Relaxed structures: C2/m Al2O3(100) on I41/a BaMoO4(001)

2 cells of Al2O3(100) on 1 of BaMoO4(001), with [010] along [100]; the film is strained by −0.4% and −3.8% in the plane and +2.1% along its normal. The learned potential PET-MAD placed the film on the substrate, for up to three pairs of terminations. DFT then relaxed up to 6 Å on each side of the interface, with the rest of the substrate held and the rest of the film rigid, and the same atoms of each slab alone.

The strained slab of C2/m Al2O3(100) alone (32 Al and 48 O atoms), relaxed in r2SCAN+rVV10:
80
Lattice="5.5882 0 0 0 5.5882 0 0 0 34.56" pbc="T T F"
O 0.243 1.364 6.576
O 3.037 1.364 6.576
O 0.242 3.824 6.551
O 3.037 3.824 6.551
Al 1.64 2.597 6.816
Al 4.434 2.597 6.816
Al 0.243 5.381 7.414
Al 3.037 5.381 7.414
O 1.64 5.364 8.473
O 4.434 5.364 8.473
O 1.64 2.626 8.637
O 4.434 2.626 8.637
Al 0.243 2.589 9.653
Al 3.037 2.589 9.653
Al 1.64 5.451 10.365
Al 4.434 5.451 10.365
O 0.243 1.049 10.453
O 3.037 1.049 10.453
O 0.243 4.112 10.568
O 3.037 4.112 10.568
O 1.641 5.295 12.345
O 4.435 5.295 12.345
O 1.641 2.745 12.48
O 4.435 2.745 12.48
Al 0.245 3.943 12.527
Al 3.039 3.943 12.527
Al 1.64 1.209 13.312
Al 4.434 1.209 13.312
O 0.243 1.159 14.341
O 3.037 1.159 14.341
O 0.243 4.07 14.397
O 3.037 4.07 14.397
Al 1.64 4.022 15.427
Al 4.434 4.022 15.427
Al 0.242 1.289 16.212
Al 3.037 1.289 16.212
O 1.64 2.485 16.257
O 4.434 2.485 16.257
O 1.64 5.526 16.393
O 4.434 5.526 16.393
O 0.244 1.127 18.166
O 3.038 1.127 18.166
O 0.244 4.165 18.301
O 3.038 4.165 18.301
Al 1.642 5.362 18.348
Al 4.436 5.362 18.348
Al 0.243 2.629 19.132
Al 3.037 2.629 19.132
O 1.64 2.579 20.162
O 4.434 2.579 20.162
O 1.64 5.49 20.217
O 4.434 5.49 20.217
Al 0.243 5.442 21.247
Al 3.037 5.442 21.247
Al 1.639 2.708 22.032
Al 4.434 2.708 22.032
O 0.243 3.905 22.077
O 3.037 3.905 22.077
O 0.243 1.357 22.214
O 3.037 1.357 22.214
O 1.639 2.541 23.981
O 4.433 2.541 23.981
O 1.639 0.013 24.088
O 4.433 0.013 24.088
Al 0.243 1.201 24.189
Al 3.037 1.201 24.189
Al 1.639 4.064 24.895
Al 4.433 4.064 24.895
O 0.242 4.026 25.912
O 3.036 4.026 25.912
O 0.244 1.289 26.078
O 3.038 1.289 26.078
Al 1.641 1.272 27.139
Al 4.435 1.272 27.139
Al 0.242 4.056 27.735
Al 3.036 4.056 27.735
O 1.638 2.832 28.005
O 4.432 2.832 28.005
O 1.639 5.288 27.978
O 4.433 5.288 27.978
